Relaxed structures: LaScO3/K0.5Ag0.5TaO3 on K0.5Ag0.5TaO3(001)

Each layer is strained to the substrate's lattice, and an alloy is one ordered cell. In a superlattice, the layers' middles were held while the interfaces relaxed.

Bulk LaScO3, strained in its (001) plane, started from a⁻a⁻c⁻ tilts (LaScO3), relaxed in r2SCAN:
{"group": "C2/c", "cell": {"a": 9.878, "b": 5.598, "c": 5.598, "beta": 123.42}, "sites": [["La", "4e", 0, 0.2523, 0.75], ["O", "4e", 0, 0.3244, 0.25], ["O", "8f", 0.2134, 0.0576, 0.1564], ["Sc", "4d", 0.25, 0.25, 0.5]]}
